Relaxed structures: P21/c Ba3As14(010) on F-43m GaAs(110)

1 cell of Ba3As14(010) on 3 of GaAs(110), with [100] along [1-1-2]; the film is strained by +0.6% and −2.8% in the plane and +1.3% along its normal. The learned potential PET-MAD placed the film on the substrate, for up to three pairs of terminations. DFT then relaxed up to 6 Å on each side of the interface, with the rest of the substrate held and the rest of the film rigid, and the same atoms of each slab alone.

The interface (92 As, 12 Ba and 36 Ga atoms), relaxed in r2SCAN+rVV10:
140
Lattice="3.9949 5.6497 0 -7.9899 5.6497 0 0 0 67.2" pbc="T T F"
As -0.008 1.229 7.583
As -4.003 6.878 7.583
As -0.008 6.878 7.583
Ga -2.005 2.421 8.252
Ga -6 8.071 8.252
Ga -2.005 8.071 8.252
Ga -0.001 0.015 9.736
Ga -3.996 5.665 9.736
Ga -0.001 5.665 9.736
As -5.995 4.246 9.836
As -2 4.246 9.836
As 1.995 4.246 9.836
As -0.001 1.387 11.802
Ga -1.998 2.811 11.834
As -3.996 7.037 11.802
As -0.001 7.037 11.802
Ga -5.993 8.46 11.834
Ga -1.998 8.46 11.834
Ga 0 0 13.815
As -5.992 4.237 13.815
As -1.998 4.237 13.815
As 1.998 4.237 13.815
Ga -3.995 5.65 13.815
Ga 0 5.65 13.815
As 0 1.412 15.813
Ga -1.998 2.825 15.813
Ga 1.998 2.825 15.813
As -3.995 7.062 15.813
As 0 7.062 15.813
Ga -1.998 8.475 15.813
Ga 0 0 17.81
As -5.992 4.237 17.81
As -1.998 4.237 17.81
As 1.998 4.237 17.81
Ga -3.995 5.65 17.81
Ga 0 5.65 17.81
As 0 1.412 19.808
Ga -1.998 2.825 19.808
Ga 1.998 2.825 19.808
As -3.995 7.062 19.808
As 0 7.062 19.808
Ga -1.998 8.475 19.808
Ga 0 0 21.805
As -5.992 4.237 21.805
As -1.998 4.237 21.805
As 1.998 4.237 21.805
Ga -3.995 5.65 21.805
Ga 0 5.65 21.805
As 0 1.412 23.803
Ga -1.998 2.825 23.803
Ga 1.998 2.825 23.803
As -3.995 7.062 23.803
As 0 7.062 23.803
Ga -1.998 8.475 23.803
Ga -3.976 5.616 25.744
As -6 4.243 25.803
As -1.972 4.216 25.838
As 1.978 4.215 25.799
Ga 0.018 5.646 25.772
Ga 3.959 5.665 25.844
As -4.025 7.185 27.629
Ga 1.906 2.842 27.826
As 0.067 7.042 27.764
Ga -1.92 8.44 27.778
As -0.046 1.355 27.923
Ga -1.989 2.884 27.93
Ga -4.046 5.405 29.166
Ga 0.186 5.514 29.665
Ga -4.047 10.922 29.723
As -1.925 9.702 29.87
As 1.97 3.879 29.98
As -2.044 4.389 29.972
As 0.649 7.101 31.589
As -1.049 2.331 32.038
As -7.701 5.942 32.216
Ba -4.325 4.249 32.742
As 0.47 5.363 33.207
As 2.781 4.625 33.555
As -1.607 2.841 34.366
As -2.229 7.764 34.906
Ba -6.507 7.442 34.991
As 1.751 6.298 35.105
As -3.561 5.944 35.721
As -3.086 9.786 36.018
As -1.028 8.64 36.918
Ba -0.656 4.895 37.069
As -4.886 9.122 37.466
As -4.13 6.843 37.922
As 0.068 1.746 37.973
As 1.869 6.843 38.808
As -1.943 7.396 38.771
As -2.893 3.471 39.27
Ba -6.586 4.923 39.664
As 0.916 3.036 39.832
As -1.134 4.156 40.734
As 2.491 5.907 40.992
As -4.465 6.972 41.817
Ba -0.358 7.37 41.836
As -0.263 2.137 41.854
As -3.209 8.842 42.677
As -3.59 4.942 42.929
As -5.627 6.065 43.851
Ba 1.873 4.17 44.012
As -1.827 5.616 44.389
As 1.218 7.352 44.891
As -2.573 7.898 44.851
As -0.581 2.245 45.739
As -4.761 7.352 45.706
As -7.82 5.616 46.205
Ba -4.114 4.177 46.58
As 0.361 6.064 46.749
As 2.4 4.939 47.664
As -1.211 3.19 47.915
As -2.253 7.782 48.742
As 1.529 6.97 48.779
Ba -6.344 7.373 48.757
As -3.495 5.901 49.601
As -3.133 9.806 49.852
As -1.087 8.684 50.769
Ba -0.594 4.922 50.941
As -4.886 9.122 51.323
As 0.068 1.746 51.83
As -4.13 6.843 51.779
As -1.943 7.396 52.627
As 1.869 6.843 52.664
As -2.893 3.471 53.126
Ba -6.586 4.923 53.521
As 0.941 3.012 53.691
As -1.124 4.172 54.569
As 2.461 5.888 54.844
Ba -0.39 7.431 55.571
As -0.3 2.097 55.668
As -4.409 6.747 55.79
As -3.219 8.726 56.452
As -3.383 4.875 57.073
Ba 1.811 3.744 57.555
As -5.394 5.952 58.023
As -1.52 5.787 58.232
As -2.434 8.003 58.679
As -4.597 7.468 59.644

The strained slab of P21/c Ba3As14(010) alone (56 As and 12 Ba atoms), relaxed in r2SCAN+rVV10:
68
Lattice="3.9949 5.6497 0 -7.9899 5.6497 0 0 0 43.2" pbc="T T F"
As -2.568 1.824 7.245
As -0.426 2.396 8.205
As -7.519 5.815 8.588
As 0.617 5.963 8.871
Ba -4.179 3.74 9.322
As 2.636 4.918 9.81
As -1.214 3.128 10.436
As 1.612 6.785 11.118
As -2.313 7.739 11.237
Ba -6.387 7.437 11.255
As -3.53 5.871 12.078
As -3.162 9.799 12.284
As -1.09 8.681 13.213
Ba -0.54 4.937 13.348
As -4.904 9.138 13.766
As -4.147 6.859 14.222
As 0.05 1.762 14.273
As 1.851 6.859 15.107
As -1.961 7.412 15.07
As -2.911 3.487 15.569
Ba -6.603 4.94 15.964
As 0.898 3.052 16.132
As -1.152 4.172 17.034
As 2.474 5.923 17.292
As -4.483 6.988 18.116
Ba -0.376 7.386 18.136
As -0.281 2.153 18.153
As -3.227 8.858 18.977
As -3.608 4.958 19.228
As -5.645 6.081 20.15
Ba 1.855 4.186 20.312
As -1.845 5.632 20.688
As 1.201 7.368 21.19
As -2.591 7.915 21.15
As -0.599 2.261 22.038
As -4.779 7.369 22.005
As -7.838 5.632 22.504
Ba -4.131 4.193 22.879
As 0.343 6.08 23.049
As 2.382 4.956 23.964
As -1.229 3.206 24.215
As -2.27 7.798 25.041
As 1.511 6.986 25.078
Ba -6.362 7.389 25.056
As -3.513 5.917 25.901
As -3.151 9.822 26.151
As -1.105 8.7 27.068
Ba -0.612 4.938 27.24
As -4.904 9.138 27.622
As 0.05 1.762 28.129
As -4.147 6.859 28.078
As -1.961 7.412 28.927
As 1.851 6.859 28.964
As -2.911 3.487 29.426
Ba -6.603 4.94 29.82
As 0.923 3.028 29.991
As -1.142 4.188 30.868
As 2.443 5.904 31.143
Ba -0.407 7.448 31.87
As -0.318 2.113 31.968
As -4.427 6.764 32.09
As -3.236 8.742 32.752
As -3.401 4.891 33.372
Ba 1.793 3.76 33.855
As -5.411 5.968 34.322
As -1.538 5.803 34.532
As -2.452 8.02 34.978
As -4.615 7.484 35.944
